Relaxed structures from a DFT study of Ni on Si's site at the Lomer edge dislocation in Si (Fd-3m)

They can include metastable forms and reference structures, such as a clean host or a free molecule. Learned potentials proposed many of the starting structures, and made any amorphous part.

The defect in the dipole's cell (NiSi559, charge -1, net moment 1 μB), relaxed in r2SCAN:
560
Lattice="19.118 -19.3038 -1.9265 19.1181 19.3038 1.9234 0 0 15.3992" pbc="T T T"
Si 19.194 -17.25 -0.001
Si 21.212 -15.868 -0.003
Si 17.384 -15.843 -0.001
Si 15.891 -11.677 0.001
Si 19.624 -11.741 -0.004
Si 23.469 -11.734 -0.004
Si 12.106 -11.577 -0.017
Si 25.45 -10.369 -0.004
Si 10.193 -10.292 0
Si 14.034 -10.309 -0.01
Si 17.781 -10.317 -0.001
Si 21.55 -10.347 -0.004
Si 8.276 -6.474 -0.004
Si 12.117 -6.473 -0.004
Si 15.827 -6.312 -0.007
Si 19.536 -6.194 -0.004
Si 23.4 -6.164 -0.005
Si 27.35 -6.032 -0.004
Si 31.269 -6.03 -0.003
Si 10.196 -5.238 -0.002
Si 6.493 -5.024 -0.003
Si 13.9 -5.022 -0.003
Si 17.582 -4.817 -0.005
Si 21.4 -4.803 -0.004
Si 25.292 -4.734 -0.006
Si 33.331 -4.732 -0.004
Si 29.309 -4.564 -0.004
Si 9.007 -1.242 -0.002
Si 11.391 -1.24 -0.001
Si 5.408 -0.764 -0.001
Si 14.989 -0.763 -0.003
Si 1.532 -0.707 -0.002
Si 18.856 -0.71 -0.004
Si 22.728 -0.665 -0.007
Si 35.89 -0.658 -0.007
Si 26.672 -0.509 -0.013
Si 31.942 -0.505 -0.013
Si 18.848 -18.595 1.924
Si 17.578 -14.485 1.923
Si 21.394 -14.496 1.922
Si 19.53 -13.107 1.923
Si 23.397 -13.136 1.922
Si 15.825 -12.991 1.925
Si 10.195 -9.009 1.924
Si 14.045 -9.014 1.914
Si 17.785 -8.981 1.923
Si 21.554 -8.955 1.92
Si 25.45 -8.932 1.921
Si 29.311 -8.925 1.921
Si 8.263 -7.746 1.923
Si 12.127 -7.745 1.923
Si 15.891 -7.625 1.918
Si 19.631 -7.561 1.922
Si 23.473 -7.568 1.919
Si 27.377 -7.481 1.92
Si 10.198 -3.992 1.923
Si 6.585 -3.721 1.922
Si 13.812 -3.718 1.922
Si 17.395 -3.46 1.92
Si 21.221 -3.431 1.919
Si 25.167 -3.33 1.914
Si 33.452 -3.328 1.915
Si 29.307 -3.099 1.92
Si 8.509 -2.477 1.923
Si 11.887 -2.476 1.924
Si 4.986 -2.099 1.924
Si 15.412 -2.097 1.922
Si 19.207 -2.054 1.922
Si 23.065 -2.017 1.919
Si 35.561 -2.013 1.919
Si 27.063 -1.876 1.913
Si 31.554 -1.874 1.913
Si 7.941 1.895 1.924
Si 12.452 1.897 1.924
Si 3.936 2.021 1.924
Si 16.448 2.026 1.924
Si 20.303 2.055 1.924
Si 24.099 2.098 1.927
Si 34.514 2.101 1.925
Si 27.613 2.467 1.941
Si 31.003 2.466 1.943
Si 10.198 3.111 1.924
Si 6.044 3.342 1.924
Si 14.347 3.344 1.925
Si 18.292 3.437 1.925
Si 22.114 3.458 1.925
Si 25.696 3.72 1.927
Si 32.917 3.723 1.926
Si 8.258 7.484 1.923
Si 12.13 7.485 1.924
Si 16.036 7.571 1.924
Si 19.88 7.563 1.923
Si 23.613 7.625 1.925
Si 27.399 7.726 1.906
Si 10.195 8.928 1.923
Si 14.057 8.936 1.924
Si 17.955 8.957 1.923
Si 21.723 8.986 1.924
Si 25.47 8.993 1.914
Si 23.685 12.99 1.918
Si 16.106 13.142 1.923
Si 19.974 13.11 1.923
Si 18.109 14.5 1.923
Si 21.93 14.484 1.921
Si 29.308 3.968 2.068
Si 19.198 -17.249 3.848
Si 21.215 -15.867 3.847
Si 17.388 -15.842 3.848
Si 15.895 -11.677 3.849
Si 19.63 -11.738 3.848
Si 23.471 -11.732 3.847
Si 12.134 -11.542 3.848
Si 25.451 -10.367 3.847
Si 10.193 -10.29 3.849
Si 14.056 -10.283 3.849
Si 17.785 -10.316 3.848
Si 21.555 -10.344 3.847
Si 8.274 -6.471 3.849
Si 12.119 -6.469 3.848
Si 15.826 -6.314 3.848
Si 19.537 -6.193 3.845
Si 23.4 -6.165 3.842
Si 27.349 -6.035 3.845
Si 31.27 -6.033 3.845
Si 10.196 -5.238 3.849
Si 6.492 -5.022 3.848
Si 13.902 -5.019 3.848
Si 17.581 -4.818 3.847
Si 21.4 -4.801 3.844
Si 25.292 -4.735 3.84
Si 33.331 -4.734 3.841
Si 29.31 -4.569 3.843
Si 9.007 -1.244 3.849
Si 11.391 -1.242 3.849
Si 5.412 -0.766 3.849
Si 14.985 -0.765 3.848
Si 1.54 -0.711 3.85
Si 18.849 -0.714 3.848
Si 22.717 -0.674 3.848
Si 35.901 -0.666 3.847
Si 7.548 0.544 3.849
Si 12.849 0.548 3.849
Si 3.604 0.667 3.849
Si 16.789 0.675 3.849
Si 20.655 0.712 3.849
Si 34.093 0.765 3.849
Si 10.196 4.574 3.849
Si 6.171 4.741 3.849
Si 14.218 4.742 3.85
Si 18.108 4.807 3.849
Si 21.921 4.816 3.849
Si 25.603 5.023 3.85
Si 33.015 5.025 3.849
Si 8.234 6.037 3.849
Si 12.157 6.04 3.849
Si 16.108 6.171 3.85
Si 19.971 6.198 3.85
Si 23.674 6.31 3.849
Si 17.953 10.349 3.848
Si 21.723 10.322 3.848
Si 25.463 10.287 3.838
Si 14.054 10.372 3.848
Si 16.034 11.737 3.847
Si 19.877 11.743 3.848
Si 23.617 11.677 3.842
Si 12.129 11.824 3.847
Si 22.117 15.842 3.846
Si 18.286 15.874 3.846
Si 20.306 17.251 3.846
Si 26.652 -0.558 3.853
Si 31.962 -0.554 3.853
Si 24.521 0.763 3.85
Si 28.113 1.223 3.854
Si 30.501 1.225 3.857
Si 29.31 5.268 3.916
Si 27.38 6.48 3.851
Si 31.238 6.481 3.85
Si 18.847 -18.594 5.773
Si 17.578 -14.485 5.773
Si 21.394 -14.496 5.773
Si 19.53 -13.106 5.772
Si 23.397 -13.135 5.772
Si 15.825 -12.992 5.772
Si 10.195 -9.008 5.773
Si 14.046 -9.013 5.783
Si 17.786 -8.979 5.773
Si 21.555 -8.952 5.772
Si 25.45 -8.931 5.772
Si 29.311 -8.923 5.773
Si 8.262 -7.745 5.774
Si 12.127 -7.744 5.774
Si 15.892 -7.623 5.779
Si 19.632 -7.558 5.772
Si 23.475 -7.563 5.772
Si 27.377 -7.479 5.772
Si 10.198 -3.992 5.775
Si 6.586 -3.722 5.775
Si 13.811 -3.719 5.775
Si 17.393 -3.462 5.773
Si 21.217 -3.436 5.772
Si 25.157 -3.348 5.771
Si 33.463 -3.347 5.773
Si 29.307 -3.115 5.772
Si 8.509 -2.478 5.774
Si 11.887 -2.477 5.775
Si 4.987 -2.1 5.775
Si 15.411 -2.098 5.774
Si 19.204 -2.057 5.773
Si 23.06 -2.025 5.772
Si 35.567 -2.021 5.772
Si 27.053 -1.908 5.772
Si 31.566 -1.908 5.773
Si 7.942 1.895 5.774
Si 12.451 1.897 5.774
Si 3.938 2.022 5.774
Si 16.446 2.026 5.774
Si 20.299 2.055 5.773
Si 24.094 2.098 5.773
Si 34.519 2.1 5.772
Si 27.613 2.469 5.771
Si 31.002 2.47 5.773
Si 10.198 3.111 5.774
Si 6.046 3.342 5.774
Si 14.346 3.345 5.775
Si 18.289 3.437 5.775
Si 22.11 3.459 5.774
Si 25.694 3.719 5.772
Si 32.92 3.721 5.772
Si 29.308 3.976 5.775
Si 8.258 7.485 5.774
Si 12.129 7.486 5.774
Si 16.033 7.573 5.775
Si 19.874 7.566 5.774
Si 23.608 7.625 5.773
Si 27.37 7.761 5.772
Si 10.195 8.929 5.774
Si 14.055 8.938 5.775
Si 17.95 8.96 5.775
Si 21.719 8.987 5.773
Si 25.448 9.019 5.773
Si 23.686 12.988 5.771
Si 16.106 13.142 5.77
Si 19.973 13.112 5.772
Si 18.109 14.501 5.771
Si 21.931 14.483 5.772
Si 29.309 5.267 7.636
Si 19.193 -17.249 7.697
Si 21.212 -15.867 7.698
Si 17.384 -15.843 7.697
Si 15.891 -11.677 7.696
Si 19.625 -11.74 7.698
Si 23.469 -11.733 7.698
Si 12.106 -11.576 7.711
Si 25.45 -10.368 7.698
Si 10.193 -10.291 7.696
Si 14.035 -10.308 7.706
Si 17.781 -10.316 7.697
Si 21.551 -10.346 7.697
Si 8.276 -6.474 7.702
Si 12.118 -6.472 7.702
Si 15.828 -6.311 7.704
Si 19.536 -6.193 7.699
Si 23.4 -6.164 7.7
Si 27.349 -6.034 7.699
Si 31.27 -6.032 7.7
Si 10.196 -5.238 7.701
Si 6.493 -5.023 7.701
Si 13.901 -5.021 7.701
Si 17.583 -4.816 7.7
Si 21.4 -4.802 7.699
Si 25.292 -4.734 7.703
Si 33.33 -4.733 7.705
Si 29.31 -4.569 7.702
Si 9.007 -1.243 7.699
Si 11.391 -1.241 7.699
Si 5.411 -0.765 7.7
Si 14.986 -0.764 7.698
Si 1.54 -0.71 7.699
Si 18.85 -0.713 7.698
Si 22.717 -0.674 7.696
Si 35.901 -0.666 7.696
Si 26.652 -0.557 7.692
Si 31.962 -0.554 7.692
Si 7.548 0.545 7.699
Si 12.849 0.549 7.699
Si 3.603 0.668 7.699
Si 16.789 0.676 7.699
Si 20.656 0.713 7.697
Si 24.521 0.764 7.696
Si 34.093 0.765 7.695
Si 28.113 1.223 7.687
Si 30.5 1.226 7.689
Si 10.196 4.574 7.699
Si 6.171 4.741 7.699
Si 14.217 4.742 7.7
Si 18.108 4.807 7.7
Si 21.921 4.816 7.699
Si 25.602 5.023 7.694
Si 33.015 5.025 7.695
Si 8.234 6.037 7.699
Si 12.157 6.04 7.7
Si 16.108 6.171 7.7
Si 19.971 6.198 7.699
Si 23.674 6.31 7.696
Si 27.38 6.479 7.692
Si 31.238 6.481 7.692
Si 21.722 10.324 7.698
Si 25.461 10.29 7.706
Si 14.054 10.374 7.7
Si 17.951 10.352 7.7
Si 16.032 11.742 7.7
Si 19.876 11.745 7.699
Si 23.616 11.679 7.702
Si 12.129 11.826 7.699
Si 22.12 15.839 7.699
Si 18.29 15.869 7.699
Si 20.31 17.248 7.698
Si 29.308 3.969 9.486
Si 18.836 -18.591 9.623
Si 17.566 -14.487 9.623
Si 21.387 -14.497 9.623
Si 19.523 -13.109 9.623
Si 23.393 -13.137 9.623
Si 15.821 -12.988 9.619
Si 10.195 -9.02 9.627
Si 14.041 -9.025 9.632
Si 17.783 -8.983 9.624
Si 21.553 -8.955 9.623
Si 25.45 -8.932 9.623
Si 29.311 -8.924 9.623
Si 8.264 -7.752 9.626
Si 12.124 -7.751 9.625
Si 15.886 -7.632 9.627
Si 19.63 -7.562 9.623
Si 23.472 -7.568 9.623
Si 27.377 -7.48 9.623
Si 10.198 -3.99 9.625
Si 6.585 -3.72 9.625
Si 13.811 -3.717 9.625
Si 17.397 -3.457 9.624
Si 21.221 -3.43 9.624
Si 25.168 -3.33 9.629
Si 33.451 -3.327 9.631
Si 29.307 -3.099 9.624
Si 8.508 -2.476 9.624
Si 11.887 -2.475 9.625
Si 4.986 -2.098 9.625
Si 15.412 -2.096 9.623
Si 19.209 -2.052 9.625
Si 23.065 -2.017 9.625
Si 35.561 -2.013 9.625
Si 27.063 -1.875 9.632
Si 31.554 -1.873 9.633
Si 7.941 1.896 9.624
Si 12.452 1.897 9.624
Si 3.936 2.022 9.624
Si 16.448 2.026 9.624
Si 20.303 2.055 9.622
Si 24.099 2.099 9.619
Si 34.514 2.101 9.618
Si 27.613 2.468 9.601
Si 31.002 2.467 9.603
Si 10.198 3.112 9.624
Si 6.044 3.343 9.624
Si 14.347 3.345 9.625
Si 18.292 3.437 9.625
Si 22.114 3.459 9.623
Si 25.696 3.72 9.617
Si 32.917 3.723 9.618
Si 8.258 7.484 9.624
Si 12.13 7.486 9.625
Si 16.035 7.572 9.625
Si 19.878 7.564 9.625
Si 23.612 7.625 9.62
Si 27.397 7.728 9.634
Si 10.195 8.929 9.624
Si 14.057 8.937 9.625
Si 17.954 8.959 9.625
Si 21.723 8.987 9.622
Si 25.468 8.995 9.63
Si 23.684 12.99 9.628
Si 16.106 13.143 9.629
Si 19.974 13.111 9.626
Si 18.109 14.501 9.626
Si 21.929 14.485 9.627
Si 29.309 5.056 11.447
Si 19.142 -17.241 11.548
Si 21.183 -15.867 11.547
Si 17.315 -15.836 11.547
Si 15.888 -11.682 11.548
Si 19.623 -11.741 11.547
Si 23.469 -11.734 11.547
Si 12.095 -11.611 11.547
Si 25.45 -10.369 11.547
Si 14.02 -10.328 11.548
Si 17.778 -10.319 11.548
Si 21.55 -10.347 11.547
Si 8.276 -6.473 11.549
Si 12.118 -6.472 11.548
Si 15.827 -6.311 11.548
Si 19.536 -6.194 11.547
Si 23.4 -6.164 11.547
Si 27.35 -6.032 11.547
Si 31.269 -6.03 11.548
Si 10.196 -5.238 11.549
Si 6.493 -5.023 11.549
Si 13.901 -5.021 11.549
Si 17.582 -4.817 11.547
Si 21.4 -4.803 11.547
Si 25.291 -4.734 11.549
Si 33.331 -4.732 11.55
Si 29.309 -4.563 11.549
Si 9.007 -1.241 11.549
Si 11.391 -1.239 11.549
Si 14.989 -0.762 11.548
Si 18.857 -0.709 11.549
Si 7.545 0.545 11.549
Si 12.852 0.549 11.549
Si 3.598 0.668 11.549
Si 16.795 0.676 11.549
Si 20.667 0.715 11.548
Si 24.539 0.771 11.546
Si 34.076 0.772 11.545
Si 10.196 4.575 11.549
Si 6.168 4.741 11.549
Si 21.934 4.814 11.549
Si 25.609 5.035 11.536
Si 33.009 5.036 11.536
Si 8.233 6.037 11.549
Si 12.159 6.039 11.55
Si 23.679 6.314 11.544
Si 27.442 6.411 11.546
Si 31.176 6.412 11.547
Si 21.724 10.32 11.549
Si 19.878 11.742 11.549
Si 20.305 17.253 11.55
Si 5.408 -0.764 11.55
Si 1.532 -0.705 11.552
Si 22.728 -0.665 11.551
Si 35.89 -0.657 11.551
Si 26.672 -0.508 11.558
Si 31.942 -0.504 11.559
Si 28.127 1.297 11.56
Si 30.487 1.301 11.565
Si 14.221 4.742 11.55
Si 18.115 4.806 11.55
Si 16.113 6.17 11.551
Si 19.979 6.195 11.55
Si 17.953 10.349 11.551
Si 25.467 10.277 11.556
Si 14.055 10.373 11.55
Si 16.035 11.737 11.551
Si 23.622 11.67 11.552
Si 12.129 11.825 11.551
Si 22.116 15.845 11.55
Si 18.285 15.874 11.551
Si 18.836 -18.592 13.473
Si 17.566 -14.487 13.472
Si 21.388 -14.497 13.471
Si 19.523 -13.11 13.471
Si 23.393 -13.137 13.471
Si 15.821 -12.988 13.477
Si 10.195 -9.019 13.469
Si 14.041 -9.025 13.465
Si 17.783 -8.983 13.472
Si 21.553 -8.955 13.471
Si 25.45 -8.932 13.471
Si 29.311 -8.924 13.472
Si 8.265 -7.752 13.471
Si 12.125 -7.751 13.471
Si 15.886 -7.632 13.469
Si 19.63 -7.562 13.471
Si 23.472 -7.568 13.471
Si 27.377 -7.479 13.471
Si 10.198 -3.991 13.473
Si 6.586 -3.72 13.473
Si 13.811 -3.718 13.473
Si 17.396 -3.459 13.471
Si 21.22 -3.433 13.471
Si 25.167 -3.331 13.471
Si 33.453 -3.329 13.472
Si 29.307 -3.097 13.472
Si 8.509 -2.476 13.473
Si 11.887 -2.475 13.474
Si 4.986 -2.099 13.474
Si 15.412 -2.098 13.472
Si 19.208 -2.054 13.472
Si 23.064 -2.02 13.472
Si 35.562 -2.016 13.472
Si 27.06 -1.875 13.472
Si 31.558 -1.875 13.472
Si 7.935 1.897 13.474
Si 12.458 1.898 13.474
Si 3.916 2.024 13.474
Si 16.469 2.028 13.474
Si 20.355 2.063 13.473
Si 24.212 2.118 13.472
Si 34.402 2.12 13.471
Si 27.859 2.662 13.471
Si 30.752 2.67 13.474
Si 10.198 3.113 13.474
Si 6.034 3.343 13.473
Si 14.358 3.345 13.475
Si 18.321 3.437 13.474
Si 22.184 3.465 13.474
Si 25.818 3.771 13.471
Si 32.797 3.772 13.472
Ni 29.303 4.312 13.477
Si 8.257 7.484 13.474
Si 12.13 7.485 13.474
Si 16.036 7.572 13.475
Si 19.88 7.563 13.474
Si 23.615 7.62 13.472
Si 27.408 7.691 13.471
Si 10.195 8.928 13.474
Si 14.057 8.936 13.475
Si 17.955 8.957 13.475
Si 21.726 8.984 13.473
Si 25.484 8.974 13.473
Si 29.31 8.995 13.471
Si 23.684 12.99 13.472
Si 16.106 13.143 13.475
Si 19.974 13.111 13.474
Si 18.109 14.5 13.474
Si 21.929 14.484 13.473
Si 7.545 0.545 15.398
Si 12.851 0.549 15.399
Si 3.598 0.668 15.399
Si 16.795 0.676 15.399
Si 20.666 0.714 15.398
Si 24.538 0.771 15.399
Si 34.076 0.772 15.397
Si 28.127 1.297 15.381
Si 30.487 1.3 15.382
Si 10.196 4.574 15.399
Si 6.168 4.741 15.398
Si 14.221 4.742 15.399
Si 18.115 4.806 15.398
Si 21.934 4.813 15.398
Si 25.609 5.034 15.407
Si 33.011 5.035 15.407
Si 8.233 6.036 15.398
Si 12.159 6.038 15.399
Si 16.113 6.169 15.399
Si 19.979 6.194 15.397
Si 23.679 6.313 15.401
Si 27.444 6.407 15.393
Si 31.177 6.41 15.393
Si 17.953 10.35 15.399
Si 21.724 10.32 15.397
Si 25.467 10.277 15.389
Si 14.054 10.373 15.399
Si 16.034 11.738 15.399
Si 19.878 11.742 15.398
Si 23.622 11.67 15.393
Si 12.129 11.825 15.399
Si 22.117 15.843 15.397
Si 18.287 15.872 15.398
Si 20.306 17.25 15.397
Si 29.312 5.052 15.507
